Relaxed surfaces of Ca4TeSe3 (R3m)

Miller indices refer to the conventional cell with roughly a = 4.7 Å, c = 46.6 Å. A slab's termination, or an adsorbate's site, needn't be the most stable one. Unless it was free, the lattice is the bulk crystal's, which may come from another functional.

A (11-20) slab (20 Ca, 15 Se and 5 Te atoms), relaxed in r2SCAN:
40
Lattice="8.1638 0 0 2.7213 15.5155 0 0 0 24.4468" pbc="T T F"
Te 8.009 14.41 7.053
Ca 7.991 0.058 7.482
Se 8.228 2.783 7.551
Se 2.811 6.536 7.62
Se 5.519 10.278 7.639
Ca 2.6 3.814 7.845
Ca 5.353 7.555 7.861
Ca 7.948 11.514 7.883
Te 4.055 14.241 9.719
Ca 6.861 15.411 9.683
Se 4.185 2.726 9.9
Ca 6.901 3.634 9.875
Se 6.906 6.478 9.937
Ca 1.424 7.459 9.875
Se 9.531 10.319 9.887
Ca 4.091 11.175 9.868
Se 8.27 2.725 12.223
Ca 2.807 3.657 12.223
Se 2.777 6.511 12.223
Ca 5.486 7.411 12.223
Se 5.439 10.259 12.223
Ca 8.147 11.161 12.223
Te 8.114 14.235 12.223
Ca 2.77 15.405 12.223
Se 4.185 2.726 14.547
Se 6.906 6.478 14.51
Ca 6.901 3.634 14.572
Ca 1.424 7.459 14.571
Se 9.531 10.319 14.56
Ca 4.091 11.175 14.578
Te 4.055 14.241 14.728
Ca 6.861 15.411 14.764
Ca 2.6 3.814 16.602
Ca 5.353 7.555 16.586
Ca 7.948 11.514 16.564
Se 2.811 6.536 16.827
Se 5.519 10.278 16.808
Se 8.228 2.783 16.896
Ca 7.991 0.058 16.965
Te 8.009 14.41 17.394

A (1 0 -1 16) slab (20 Ca, 15 Se and 5 Te atoms), relaxed in r2SCAN with the first 8 atoms held:
40
Lattice="4.7134 0 0 0 26.7334 0 0 0 24.8601" pbc="T T F"
Ca 0 6.646 12.248
Se 2.357 11.623 12.298
Ca 0 13.248 12.362
Se 2.357 18.217 12.423
Te 2.357 4.803 12.49
Ca 0 19.84 12.49
Se 2.357 24.81 12.551
Ca 0 26.437 12.612
Te 2.357 24.026 7.323
Se 2.357 4.947 7.736
Ca 0 25.767 7.746
Se 2.357 11.667 7.769
Se 2.357 18.568 7.889
Ca 0 6.351 7.964
Ca 0 20.017 8.012
Ca 0 13.059 8.081
Te 0 1.18 9.879
Ca 2.357 3.151 9.872
Se 0 8.32 9.953
Ca 2.357 9.953 9.985
Ca 2.357 16.696 9.992
Se 0 15.026 10.086
Se 0 21.615 10.338
Ca 2.357 23.119 10.265
Se 0 14.948 14.617
Ca 2.357 16.508 14.659
Te 0 8.335 14.796
Ca 2.357 10.266 14.838
Se 0 1.356 14.915
Se 0 21.425 14.877
Ca 2.357 23.065 14.86
Ca 2.357 2.971 14.977
Ca 0 6.068 16.811
Ca 0 19.37 16.802
Ca 0 26.111 16.915
Ca 0 13.578 17.049
Se 2.357 17.95 17.083
Se 2.357 24.717 17.126
Se 2.357 4.677 17.173
Te 2.357 11.853 17.435

A (11-23) slab (20 Ca, 15 Se and 5 Te atoms), relaxed in r2SCAN with the first 16 atoms held:
40
Lattice="8.1638 0 0 -1.3606 15.6935 0 0 0 26.2104" pbc="T T F"
Se 2.721 5.787 11.017
Ca 5.443 6.664 11.15
Se 5.443 9.467 11.576
Ca 0 10.352 11.711
Te 0 13.376 12.17
Ca 2.721 14.628 12.36
Se 4.082 1.75 12.788
Ca 6.803 2.631 12.922
Se 6.803 5.434 13.347
Ca 1.361 6.31 13.48
Se 1.361 9.113 13.906
Ca 4.082 9.998 14.04
Te 4.082 13.022 14.5
Ca 6.803 14.274 14.69
Se 0 1.396 15.118
Ca 2.721 2.277 15.252
Te 0.635 0.401 7.107
Ca 3.58 0.135 7.585
Se 4.449 2.577 8.295
Ca 7.199 2.93 8.426
Se 6.985 5.759 8.989
Ca 1.185 7.067 9.063
Se 1.351 9.81 9.334
Te 3.824 13.941 9.559
Ca 3.785 10.928 9.8
Ca 6.75 15.009 9.818
Ca 2.846 2.968 10.506
Se 0.233 1.924 10.837
Ca 4.888 5.741 15.188
Se 2.223 5.172 15.921
Se 5.541 8.406 16.078
Ca -0.022 10.024 16.342
Ca -0.256 6.483 16.906
Ca 2.484 13.948 16.914
Ca 6.475 2.188 17.238
Te -0.277 12.909 17.173
Se 4.061 0.95 17.308
Se 5.757 4.869 17.739
Ca 3.603 7.091 17.882
Se 1.212 8.377 18.272
